Relaxed surfaces of GaV5Al4Cr2O18 (P-1)

Miller indices refer to the conventional cell with roughly a = 4.9 Å, b = 5.3 Å, c = 21.8 Å, alpha = 96.4°, beta = 90.0°, gamma = 90.0°. A slab's termination, or an adsorbate's site, needn't be the most stable one. Unless it was free, the lattice is the bulk crystal's, which may come from another functional.

A (001) slab (8 Al, 4 Cr, 2 Ga, 36 O and 10 V atoms), relaxed in r2SCAN:
60
Lattice="4.888 0 0 0.0367 5.3458 0 0 0 34.7875" pbc="T T F"
O 3.18 4.558 7.302
O 4.142 1.834 7.377
V 4.737 3.647 7.726
Ga 2.542 0.996 7.78
O 1.491 2.479 8.347
O 0.969 5.228 8.373
Al 0.024 1.354 9.097
Cr 2.473 4.051 9.11
O 3.293 0.498 9.551
O 4.174 3.14 9.573
O 0.752 1.417 10.798
O 1.664 4.009 10.934
V 2.428 0.542 11.313
Al 0.027 3.217 11.271
O 3.438 2.151 12.005
O 3.962 4.657 11.985
V 4.89 0.898 12.67
Al 2.462 3.562 12.685
O 0.827 2.76 13.028
O 1.71 0.043 13.138
O 3.174 3.65 14.393
O 4.037 0.89 14.487
V 4.868 2.759 14.839
Al 2.426 0.082 14.86
O 1.517 1.563 15.541
O 1.002 4.339 15.555
Cr 4.863 0.499 16.266
V 2.457 3.136 16.279
O 3.201 4.991 16.642
O 4.145 2.333 16.711
O 0.73 0.426 18.077
O 1.711 3.114 18.145
Cr 4.901 2.26 18.521
V 2.455 4.969 18.509
O 3.358 1.196 19.246
O 3.911 3.766 19.232
V 0.008 0 19.948
Al 2.449 2.678 19.928
O 0.839 1.869 20.3
O 1.738 4.455 20.394
O 3.166 2.716 21.65
O 4.086 5.345 21.759
V 4.874 1.862 22.118
Al 2.45 4.543 22.102
O 1.438 0.609 22.782
O 0.951 3.449 22.803
V 2.447 2.217 23.475
Al 4.886 4.888 23.516
O 3.249 4.096 23.854
O 4.124 1.342 23.99
O 1.582 2.261 25.237
O 0.739 4.966 25.214
Al 4.852 1.405 25.69
Cr 2.44 4.054 25.677
O 3.385 0.28 26.44
O 3.943 2.877 26.415
Ga 2.334 1.764 27.007
V 0.175 4.459 27.062
O 0.733 0.925 27.41
O 1.733 3.547 27.486

A (01-2) slab (24 Al, 12 Cr, 6 Ga, 108 O and 30 V atoms), relaxed in r2SCAN:
180
Lattice="4.888 0 0 -0.0247 23.1016 0 0 0 31.9594" pbc="T T F"
O 3.825 12.234 7.629
O 1.518 10.902 7.885
O 3.945 9.347 8.254
O 1.52 7.862 8.403
O 4.047 6.439 8.6
Al 2.212 9.455 8.584
V 4.643 11.094 8.55
O 1.645 4.899 8.944
Al 4.845 4.954 8.858
V 2.374 12.445 8.931
O 3.974 3.547 9.235
O 1.666 2.218 9.492
V 2.403 6.612 9.545
Ga 2.457 0.629 9.618
V 4.821 8.014 9.555
O 2.981 14.138 9.647
O 4.22 0.628 9.757
O 0.662 12.342 9.815
O 3.28 11.021 10.08
O 1.534 22.299 10.144
O 0.968 9.7 10.199
V 0.005 2.33 10.424
Cr 2.42 3.808 10.413
O 4.045 21.051 10.401
Cr 4.769 13.972 10.533
Al 4.851 19.58 10.648
O 3.147 8.169 10.669
O 1.652 19.524 10.739
O 0.923 6.721 10.917
Al 2.414 15.249 10.961
O 4.004 18.148 11.018
O 3.247 5.53 11.133
Al 2.428 9.743 11.343
Cr -0.011 11.217 11.345
O 1.623 16.776 11.275
V -0.02 22.634 11.3
Cr 2.42 21.148 11.428
O 0.721 3.928 11.509
O 4.022 15.399 11.647
O 3.376 2.594 11.75
O 1.434 14.085 11.873
Al 4.878 5.553 12.049
O 0.729 1.318 12.05
Al 2.425 7.008 12.193
O 4.083 12.75 12.234
V 2.431 18.38 12.222
O 1.66 11.196 12.316
V 0.035 17.025 12.291
O 3.167 22.771 12.362
O 3.901 9.988 12.5
O 1.708 8.638 12.746
O 0.887 21.383 12.705
Ga 2.446 1.358 12.88
O 3.284 20.119 12.92
Al 4.88 2.869 13.063
O 4.061 7.047 13.076
V 2.428 12.871 13.097
O 1.46 5.868 13.291
V 4.835 14.355 13.256
O 0.744 18.609 13.337
O 4.147 4.489 13.561
O 3.425 17.231 13.643
V 0.013 8.728 13.725
V 2.425 10.216 13.94
O 0.809 16.036 13.904
Al -0.01 20.222 13.864
O 1.603 2.925 13.987
Ga 2.425 21.73 14.04
O 3.952 1.72 14.208
O 3.141 14.478 14.235
O 1.739 0.342 14.539
V 2.452 4.612 14.541
O 0.976 13.158 14.476
V -0.003 6.041 14.704
O 3.161 11.907 14.702
Al 2.45 16.128 14.748
O 0.736 10.327 14.813
Al -0.002 17.579 14.907
O 4.143 21.764 14.859
O 3.376 8.958 15.098
O 1.482 20.501 15.157
O 0.848 7.746 15.346
V 4.883 0.431 15.426
O 4.17 19.214 15.413
Cr 2.452 1.944 15.554
O 3.165 6.167 15.641
Cr 4.87 11.964 15.605
Al 2.435 13.44 15.732
O 1.647 17.596 15.762
O 0.955 4.824 15.939
O 3.943 16.399 16.021
O 3.251 3.627 16.198
Al 2.463 7.783 16.228
O 1.733 15.056 16.319
Cr 0.028 9.259 16.355
Cr 2.446 19.279 16.405
O 0.728 2.009 16.547
V 0.015 20.792 16.533
O 4.05 13.476 16.614
O 3.416 0.722 16.803
O 1.522 12.264 16.862
Al 0.012 3.643 17.053
O 4.162 10.896 17.146
O 0.731 22.56 17.1
Al 2.448 5.095 17.212
O 1.737 9.315 17.258
V 0.013 15.181 17.256
V 2.446 16.611 17.419
O 3.159 20.88 17.42
O 3.922 8.065 17.484
O 1.757 6.745 17.725
O 0.946 19.503 17.752
Ga 2.448 22.594 17.919
V 2.473 11.007 18.02
O 3.295 18.297 17.972
Al 0.02 1.001 18.095
O 4.089 5.187 18.056
V -0.003 12.494 18.235
O 1.473 3.992 18.317
O 0.751 16.733 18.398
O 4.154 2.614 18.622
V 0.063 6.868 18.704
O 3.438 15.354 18.669
V 2.47 8.352 18.862
O 0.837 14.175 18.883
Al 0.018 18.353 18.896
O 1.614 1.104 19.04
Ga 2.452 19.865 19.08
O 3.19 12.584 19.213
O 3.986 22.941 19.255
O 0.997 11.234 19.459
O 3.238 10.027 19.644
O 1.706 21.553 19.597
V 2.467 2.843 19.738
V 4.863 4.197 19.669
O 0.815 8.473 19.726
Al 2.473 14.214 19.767
Al 0.02 15.669 19.911
O 4.169 19.905 19.91
O 3.463 7.138 20.087
O 1.522 18.628 20.209
O 0.876 5.824 20.313
Cr 2.478 0.074 20.532
O 4.177 17.295 20.45
Cr 0.021 10.006 20.615
Al 2.47 11.48 20.617
O 3.275 4.447 20.685
V 0.006 21.69 20.66
O 1.651 15.693 20.826
O 0.894 3.074 20.942
Al 2.484 5.973 20.999
O 3.975 14.501 21.043
O 3.246 1.699 21.221
Al 0.047 1.642 21.311
O 1.751 13.053 21.291
Cr 0.129 7.25 21.426
Cr 2.478 17.415 21.547
V 0.005 18.892 21.535
O 0.853 0.171 21.559
O 3.93 11.523 21.76
O 3.339 22.025 21.816
O 1.618 10.202 21.88
O 4.236 8.88 22.145
O 0.678 20.594 22.203
O 1.917 7.084 22.312
Ga 2.441 20.594 22.342
V 0.077 13.208 22.405
V 2.495 14.61 22.415
O 3.232 19.005 22.468
O 0.924 17.675 22.725
V 2.524 8.777 23.029
O 3.253 16.323 23.016
Al 0.053 16.268 23.102
V 0.255 10.129 23.409
Al 2.685 11.767 23.376
O 0.851 14.784 23.359
O 3.378 13.36 23.557
O 0.952 11.875 23.706
O 3.38 10.32 24.075
O 1.073 8.989 24.331

A (110) slab (24 Al, 12 Cr, 6 Ga, 108 O and 30 V atoms), relaxed in r2SCAN:
180
Lattice="7.2189 0 0 -1.8825 21.7057 0 0 0 24.1529" pbc="T T F"
O 5.118 7.637 7.309
O 0.565 18.505 7.336
O 5.67 0.493 7.429
O 2.548 8.789 7.405
O 1.134 11.392 7.398
O 5.878 12.505 7.439
O 4.424 14.98 7.395
O 5.201 19.598 7.383
O 3.238 1.622 7.498
O 1.797 4.093 7.469
O 6.539 5.188 7.522
O 1.94 16.056 7.488
V 4.758 5.897 7.808
Cr 4.308 9.338 7.8
V 0.843 9.583 7.758
V 4.091 13.201 7.82
V 0.152 16.737 7.784
Ga -0.309 20.157 7.795
V 3.503 20.378 7.762
Cr 1.444 2.269 7.886
Al 0.318 12.981 7.941
Al 3.591 16.577 7.932
Al 4.896 2.12 7.954
Al 0.969 5.705 7.96
O 1.172 0.266 8.299
O 6.183 9.768 8.343
O 3.794 11.151 8.339
O 6.724 2.587 8.394
O 4.513 3.859 8.386
O 2.799 6.188 8.375
O 0.58 7.465 8.372
O 2.144 13.462 8.397
O -0.08 14.728 8.382
O 5.435 17.04 8.374
O 3.228 18.328 8.391
O 1.588 20.562 8.398
V 6.67 0.62 9.13
V 2.755 4.226 9.129
V 6.003 7.818 9.097
Al 2.362 7.851 9.101
V 2.091 11.49 9.142
Cr 5.612 11.492 9.133
Cr 1.406 18.656 9.13
Al 5.019 18.665 9.144
Ga 3.062 0.562 9.189
Al 6.306 4.23 9.181
Al 1.723 15.102 9.161
V 5.349 15.095 9.165
O 4.084 8.494 9.505
O 4.784 1.309 9.637
O 0.796 4.898 9.646
O 1.58 9.589 9.593
O 0.183 12.173 9.618
O 3.426 15.74 9.581
O -0.474 19.306 9.581
O 4.262 20.403 9.595
O 2.103 2.37 9.668
O 5.438 5.929 9.672
O 4.779 13.216 9.696
O 0.863 16.823 9.653
O 2.415 0.108 10.936
O 5.743 3.721 10.888
O 1.872 7.316 10.851
O 5.082 10.933 10.942
O 1.193 14.604 10.895
O 4.54 18.116 10.872
O -0.092 1.213 10.998
O 3.182 4.796 11.023
O 6.466 8.37 10.976
O 2.572 12.077 11.005
O -1.343 15.639 11.036
O 1.908 19.214 10.995
Al 4.887 5.451 11.345
V 4.619 9.098 11.35
Ga 3.615 19.96 11.316
Al 1.607 1.876 11.367
Cr 5.265 1.89 11.431
V 1.285 5.477 11.422
Cr 1.028 9.069 11.354
V 0.651 12.746 11.421
Al 4.277 12.707 11.386
Al 0.346 16.338 11.363
V 3.969 16.316 11.397
V 0.038 19.919 11.373
O 4.498 7.133 12.042
O 3.419 2.244 12.061
O 1.178 3.524 12.092
O -0.498 5.842 12.091
O 2.863 9.418 12.078
O 0.486 10.808 12.075
O 6.07 13.093 12.111
O 3.848 14.384 12.062
O 2.171 16.703 12.061
O -0.07 17.982 12.092
O -1.731 20.26 12.098
O 3.198 21.672 12.054
V 2.699 7.479 12.732
V 2.065 14.749 12.731
Cr 5.303 18.336 12.721
V 3.311 0.307 12.779
Ga 6.953 0.266 12.837
Al 3.003 3.888 12.789
V 6.599 3.91 12.756
Al 6.292 7.52 12.766
V 5.95 11.129 12.803
Cr 2.322 11.157 12.799
Al 5.681 14.775 12.808
Al 1.742 18.35 12.785
O 4.692 4.587 13.117
O 0.778 8.15 13.148
O 0.168 15.43 13.129
O 1.441 1.012 13.158
O 5.486 9.293 13.211
O 4.102 11.857 13.176
O 3.442 19.013 13.155
O 0.934 20.118 13.217
O 6.028 2.11 13.28
O 2.157 5.622 13.258
O 1.478 12.911 13.302
O 4.825 16.505 13.265
O 2.486 3.403 14.499
O 5.789 7.01 14.456
O 3.167 8.053 14.534
O 5.13 14.297 14.481
O 2.553 15.329 14.507
O 1.246 17.857 14.484
O -1.434 18.917 14.515
O 3.823 0.92 14.571
O -0.077 4.486 14.572
O 1.77 10.637 14.56
O -0.734 11.732 14.648
O 4.423 21.529 14.557
Cr 1.943 1.57 15.022
Al 5.55 1.561 15.008
Al 1.627 5.124 14.991
V 5.22 5.131 14.987
V 1.259 8.736 15.01
Cr 4.957 8.734 15.02
V 0.595 16 15.023
Al 4.263 15.996 14.972
V 3.898 19.606 15.022
Ga 0.288 19.664 14.963
Al 0.988 12.375 15.052
V 4.565 12.407 15.056
O 0.122 1.898 15.762
O 5.133 3.187 15.779
O 3.429 5.498 15.77
O 1.206 6.764 15.756
O -0.444 9.075 15.814
O 4.386 10.458 15.81
O 2.77 12.761 15.781
O 0.551 14.038 15.778
O -1.164 16.367 15.767
O 3.844 17.639 15.759
O -0.121 21.37 15.754
O 2.178 19.96 15.854
Al -0.241 3.649 16.221
Al 3.031 7.245 16.211
Al 2.381 14.521 16.192
Al -1.546 18.106 16.198
V 6.477 7.025 16.332
V 5.81 14.329 16.345
Cr 1.905 17.957 16.266
Ga 3.659 0.069 16.358
V 3.197 3.489 16.368
V 2.507 10.644 16.394
Cr 6.261 10.889 16.353
V 5.182 21.553 16.391
O 4.03 15.038 16.631
O 1.41 4.17 16.665
O 4.69 7.721 16.714
O 0.802 11.437 16.748
O 1.553 16.133 16.683
O 0.112 18.604 16.655
O 4.899 19.733 16.723
O 5.368 0.628 16.77
O 2.784 1.721 16.816
O 6.144 5.246 16.758
O 2.215 8.834 16.755
O 5.45 12.589 16.844

A (1-10) slab (24 Al, 12 Cr, 6 Ga, 108 O and 30 V atoms), relaxed in r2SCAN:
180
Lattice="7.2685 0 0 -1.9352 21.701 0 0 0 24.0615" pbc="T T F"
O 0.585 1.87 7.314
O 4.613 10.201 7.308
O 3.166 12.671 7.333
O 5.225 3.064 7.434
O 3.912 5.401 7.39
O 1.28 6.632 7.447
O -0.079 8.956 7.401
O -0.715 16.25 7.43
O 3.919 17.513 7.433
O 2.557 19.86 7.411
O -0.016 21.067 7.384
O 0.601 13.904 7.483
V 6.107 1.361 7.693
V 5.419 8.503 7.721
V 4.773 15.81 7.733
Ga 2.306 1.12 7.78
V 2.177 4.97 7.759
Cr 4.938 12.004 7.827
V 1.481 12.199 7.789
Al 5.634 4.734 7.93
Al 1.623 8.336 7.897
Al 4.26 19.198 7.884
Cr 0.765 19.348 7.859
Al 0.984 15.601 7.95
O 4.531 21.108 8.238
O 4.127 0.936 8.349
O 0.161 4.514 8.336
O 3.41 8.098 8.269
O 1.891 10.237 8.257
O 2.768 15.403 8.33
O -1.213 18.974 8.289
O 2.582 3.07 8.39
O 5.901 6.577 8.367
O -0.478 11.752 8.364
O 5.227 13.926 8.398
O 1.284 17.473 8.398
Cr 3.674 9.92 9.048
V 2.629 20.841 9.048
Al 4.291 2.743 9.115
Cr 0.692 2.755 9.11
Al 0.336 6.325 9.133
V 0.008 9.994 9.113
Al -0.347 13.607 9.13
V 3.324 13.603 9.145
Al 2.985 17.196 9.126
Ga -1.058 20.843 9.122
V 3.966 6.341 9.176
V -0.66 17.25 9.163
O 6.15 2.076 9.546
O 1.461 0.945 9.57
O 4.835 4.473 9.584
O 2.163 5.639 9.614
O 0.858 8.079 9.567
O 5.465 9.227 9.586
O 4.185 11.757 9.558
O 1.515 12.926 9.595
O 0.181 15.347 9.609
O 4.773 16.509 9.599
O 3.502 18.972 9.572
O 0.821 20.081 9.618
O 3.86 2.172 10.836
O -0.069 5.747 10.847
O -0.778 13.039 10.839
O 3.191 9.334 10.894
O 0.551 10.515 10.896
O 2.544 16.609 10.867
O -1.465 20.211 10.901
O 3.203 21.328 10.921
O 1.202 3.306 10.97
O 4.525 6.926 10.967
O 3.85 14.182 10.981
O -0.136 17.812 10.984
Ga 5.704 1.421 11.275
V 2.058 1.467 11.347
Al 1.731 5.05 11.333
Al 5.01 8.68 11.306
Al 4.374 15.941 11.303
Al 0.397 19.522 11.325
V 5.359 5.085 11.358
V 1.382 8.664 11.355
Cr 1.028 12.336 11.372
V 4.697 12.329 11.354
V 0.727 15.953 11.374
Cr 3.996 19.53 11.378
O 3.434 4.786 12.023
O 1.946 6.854 12.046
O -0.567 8.382 11.961
O 5.196 10.547 11.995
O -1.215 15.7 12.016
O 4.566 17.768 12.039
O 2.099 19.203 11.987
O 0.587 21.365 11.986
O 0.144 1.189 12.076
O 5.901 3.351 12.074
O 2.804 12.007 12.066
O 1.298 14.172 12.101
Al 0.335 3.032 12.737
Cr 4.004 3.024 12.684
V 0.004 6.601 12.688
Cr -0.296 10.217 12.689
V 3.303 10.225 12.708
V -0.651 13.89 12.707
Al -1 17.503 12.729
V 2.641 17.469 12.704
V -1.327 21.087 12.714
Al 3.626 6.613 12.759
Al 2.99 13.874 12.756
Ga 2.296 21.132 12.786
O 4.797 1.226 13.141
O 0.868 4.742 13.077
O 4.15 8.372 13.081
O 3.475 15.628 13.095
O -0.471 19.248 13.092
O 2.196 2.343 13.161
O 5.456 5.945 13.194
O 1.51 9.515 13.223
O 0.181 12.039 13.166
O 4.809 13.22 13.167
O 0.8 16.807 13.215
O 4.14 20.382 13.226
O -0.09 2.473 14.444
O -1.431 16.915 14.448
O 4.498 3.582 14.49
O 3.227 6.045 14.463
O 0.551 7.207 14.453
O -0.783 9.627 14.467
O 3.815 10.797 14.504
O 2.535 13.327 14.475
O -0.127 14.475 14.494
O 3.165 18.081 14.478
O 1.85 20.478 14.516
O -0.729 21.609 14.491
Ga 1.79 1.711 14.939
V 1.392 5.304 14.899
Al 5.015 5.358 14.936
Al 1.078 8.947 14.932
V 4.676 8.951 14.917
V 0.723 12.56 14.949
Al 0.395 16.229 14.928
V 4.034 16.213 14.885
Al 3.709 19.811 14.946
V 5.371 1.713 15.014
Cr 4.326 12.634 15.014
Cr 0.04 19.799 14.952
O 6.716 5.08 15.664
O 5.232 7.151 15.732
O 2.773 8.628 15.664
O 1.21 10.802 15.697
O 2.099 15.977 15.695
O 0.57 18.04 15.725
O 5.418 19.484 15.672
O 3.873 21.618 15.713
O 3.469 1.446 15.823
O 1.944 3.58 15.773
O 6.109 12.317 15.805
O 4.59 14.456 15.792
Al -0.253 6.953 16.111
Al 2.366 17.82 16.131
Cr -0.034 3.206 16.202
Al 3.74 3.356 16.177
Cr 3.062 10.55 16.235
Al -0.891 14.218 16.164
V 3.227 6.744 16.328
V -0.75 10.355 16.273
V 2.581 14.051 16.341
V -1.445 17.584 16.302
Ga -1.575 21.434 16.282
V 1.893 21.193 16.369
O 4.081 5.041 16.628
O 1.446 6.304 16.631
O 0.131 8.65 16.578
O -0.548 15.922 16.614
O 2.775 19.49 16.628
O 0.748 1.487 16.678
O 5.443 2.694 16.65
O 4.834 9.883 16.728
O 0.811 13.598 16.661
O 4.088 17.153 16.672
O 0.147 20.684 16.748
O 3.387 12.353 16.754
